Relaxed surfaces of SnMgN2 (R-3m)

Miller indices refer to the conventional cell with roughly a = 3.2 Å, c = 14.9 Å. A slab's termination, or an adsorbate's site, needn't be the most stable one. Unless it was free, the lattice is the bulk crystal's, which may come from another functional.

A (10-14) slab (7 Mg, 14 N and 7 Sn atoms), relaxed in r2SCAN+rVV10:
28
Lattice="3.1603 0 0 0 6.3095 0 0 0 27.7704" pbc="T T F"
Mg 1.58 1.612 7.203
N 0 3.206 7.166
Sn 1.58 4.67 7.223
N 0 6.235 7.197
N 1.58 1.539 9.437
Mg 0 3.161 9.43
N 1.58 4.77 9.414
Sn 0 6.304 9.414
N 0 0.048 11.623
Sn 1.58 1.581 11.653
N 0 3.118 11.682
Mg 1.58 4.738 11.651
Mg 0 0.011 13.885
N 1.58 1.627 13.86
Sn 0 3.166 13.885
N 1.58 4.705 13.91
Mg 1.58 1.594 16.12
N 0 3.213 16.089
Sn 1.58 4.75 16.117
N 0 6.283 16.147
Mg 0 3.171 18.341
N 1.58 4.792 18.333
Sn 0 0.028 18.356
N 1.58 1.562 18.356
Sn 1.58 1.662 20.548
N 0 0.097 20.574
N 0 3.125 20.605
Mg 1.58 4.72 20.567
